Relaxed surfaces of Hf2ZrN (Cmmm)

Miller indices refer to the conventional cell with roughly a = 4.9 Å, b = 9.1 Å, c = 3.2 Å. A slab's termination, or an adsorbate's site, needn't be the most stable one. Unless it was free, the lattice is the bulk crystal's, which may come from another functional.

A (100) slab (12 Hf, 6 N and 6 Zr atoms), relaxed in r2SCAN:
24
Lattice="3.2003 0 0 0 9.0803 0 0 0 27.1473" pbc="T T F"
N 1.6 0 7.349
Hf 0 1.482 7.487
Hf 0 7.598 7.487
Zr 1.6 4.54 7.66
Zr 1.6 0 9.899
Hf 0 3.062 9.943
Hf 0 6.019 9.943
N 1.6 4.54 9.97
N 1.6 0 12.336
Hf 0 1.465 12.361
Zr 1.6 4.54 12.37
Hf 0 7.616 12.361
Zr 1.6 0 14.778
Hf 0 3.076 14.786
N 1.6 4.54 14.811
Hf 0 6.005 14.786
N 1.6 0 17.178
Hf 0 1.479 17.204
Zr 1.6 4.54 17.249
Hf 0 7.602 17.204
Zr 1.6 0 19.487
Hf 0 3.058 19.66
Hf 0 6.022 19.66
N 1.6 4.54 19.799

A (021) slab (12 Hf, 6 N and 6 Zr atoms), relaxed in r2SCAN:
24
Lattice="4.8589 0 0 2.4295 5.5547 0 0 0 29.0043" pbc="T T F"
Hf 4.859 1.118 7.607
N 2.429 4.654 7.955
Zr 4.859 4.627 8.101
Hf 2.429 2.559 8.453
Hf 2.429 4.921 10.189
N 2.429 2.773 10.608
Zr 4.859 2.81 10.558
Hf 2.429 0.65 11.032
Hf 2.429 3.068 12.753
Zr 4.859 0.935 13.213
N 2.429 0.955 13.181
Hf 4.859 4.386 13.654
Hf 2.429 1.216 15.351
N 4.859 4.647 15.823
Zr 2.429 4.667 15.791
Hf 4.859 2.533 16.252
Hf 4.859 4.951 17.972
Zr 2.429 2.792 18.446
N 4.859 2.828 18.396
Hf 4.859 0.68 18.815
Hf 4.859 3.042 20.551
Zr 2.429 0.974 20.903
N 4.859 0.948 21.05
Hf 2.429 4.483 21.397

A (110) slab (16 Hf, 8 N and 8 Zr atoms), relaxed in r2SCAN:
32
Lattice="3.2003 0 0 0 10.2985 0 0 0 32.1364" pbc="T T F"
Zr 1.6 1.025 7.814
Hf 0 3.418 8.89
Hf 0 8.785 8.91
N 1.6 7.465 9.544
N 1.6 2.238 9.732
Hf 0 6.129 10.212
Hf 0 0.958 10.465
Zr 1.6 3.494 11.732
Zr 1.6 8.56 11.802
Hf 0 5.894 13.187
Hf 0 0.722 13.291
N 1.6 4.602 13.903
N 1.6 9.723 13.951
Hf 0 3.31 14.605
Hf 0 8.433 14.625
Zr 1.6 0.582 16.082
Zr 1.6 5.731 16.055
Hf 0 3.003 17.532
Hf 0 8.179 17.511
N 1.6 1.711 18.233
N 1.6 6.889 18.185
Hf 0 5.591 18.845
Hf 0 0.419 18.95
Zr 1.6 8.051 20.335
Zr 1.6 2.819 20.404
Hf 0 5.355 21.671
Hf 0 0.184 21.924
N 1.6 4.075 22.404
N 1.6 9.147 22.592
Hf 0 2.895 23.246
Hf 0 7.827 23.226
Zr 1.6 5.288 24.322

A (010) slab (6 Hf, 3 N and 3 Zr atoms), relaxed in r2SCAN:
12
Lattice="3.2003 0 0 0 4.8589 0 0 0 27.0139" pbc="T T F"
Hf 0 0 7.526
N 1.6 0 8.926
Zr 1.6 2.429 9.032
Hf 0 0 10.41
Hf 0 2.429 12.041
Zr 1.6 0 13.507
N 1.6 2.429 13.507
Hf 0 2.429 14.973
Hf 0 0 16.604
Zr 1.6 2.429 17.982
N 1.6 0 18.088
Hf 0 0 19.488
